Relaxed structures: Ac2O2Se

In Ac2O2Se, a fraction x of the Ac atoms was replaced by Lu. Every composition used one cell of 10 atoms with 4 of these sites, and the atoms and the lattice relaxed.

Ac2O2Se (P-3m1), relaxed in r2SCAN:
{"group": "P-3m1", "cell": {"a": 4.243, "c": 7.423}, "sites": [["Ac", "2d", "1/3", "2/3", 0.7131], ["O", "2d", "1/3", "2/3", 0.3768], ["Se", "1a", 0, 0, 0]]}

Ac2O2Se (P-3m1), relaxed in PBEsol:
{"group": "P-3m1", "cell": {"a": 4.197, "c": 7.341}, "sites": [["Ac", "2d", "1/3", "2/3", 0.7138], ["O", "2d", "1/3", "2/3", 0.3761], ["Se", "1a", 0, 0, 0]]}

Ac3LuO4Se2 (Cm), relaxed in PBEsol:
{"group": "Cm", "cell": {"a": 16.02, "b": 4.092, "c": 7.072, "beta": 116.02}, "sites": [["Ac", "2a", 0.1389, 0.5, 0.3086], ["Ac", "2a", 0.3569, 0, 0.6917], ["Ac", "2a", 0.3573, 0.5, 0.1896], ["Lu", "2a", 0.153, 0, 0.8163], ["O", "2a", 0.1843, 0, 0.5427], ["O", "2a", 0.1843, 0.5, 0.9914], ["O", "2a", 0.306, 0, 0.9772], ["O", "2a", 0.3088, 0.5, 0.4735], ["Se", "2a", 0.0045, 0, 0.9903], ["Se", "2a", 0.0061, 0.5, 0.5188]]}

AcLuO2Se (C2/m), relaxed in PBEsol:
{"group": "C2/m", "cell": {"a": 15.572, "b": 3.943, "c": 6.875, "beta": 115.71}, "sites": [["Ac", "4i", 0.1124, 0, 0.4459], ["Lu", "4i", 0.0981, 0.5, 0.9367], ["O", "4i", 0.0609, 0.5, 0.2093], ["O", "4i", 0.0637, 0, 0.7517], ["Se", "4i", 0.2452, 0, 0.2152]]}

AcLu3O4Se2 (Cm), relaxed in PBEsol:
{"group": "Cm", "cell": {"a": 15.188, "b": 3.836, "c": 6.677, "beta": 115.79}, "sites": [["Ac", "2a", 0.3633, 0, 0.6968], ["Lu", "2a", 0.1457, 0, 0.8128], ["Lu", "2a", 0.1464, 0.5, 0.3135], ["Lu", "2a", 0.3468, 0.5, 0.1807], ["O", "2a", 0.1832, 0.5, 0.0083], ["O", "2a", 0.1838, 0, 0.5243], ["O", "2a", 0.3062, 0.5, 0.449], ["O", "2a", 0.3091, 0, 0.9989], ["Se", "2a", 0.004, 0.5, 0.4868], ["Se", "2a", 0.0113, 0, 0.0288]]}
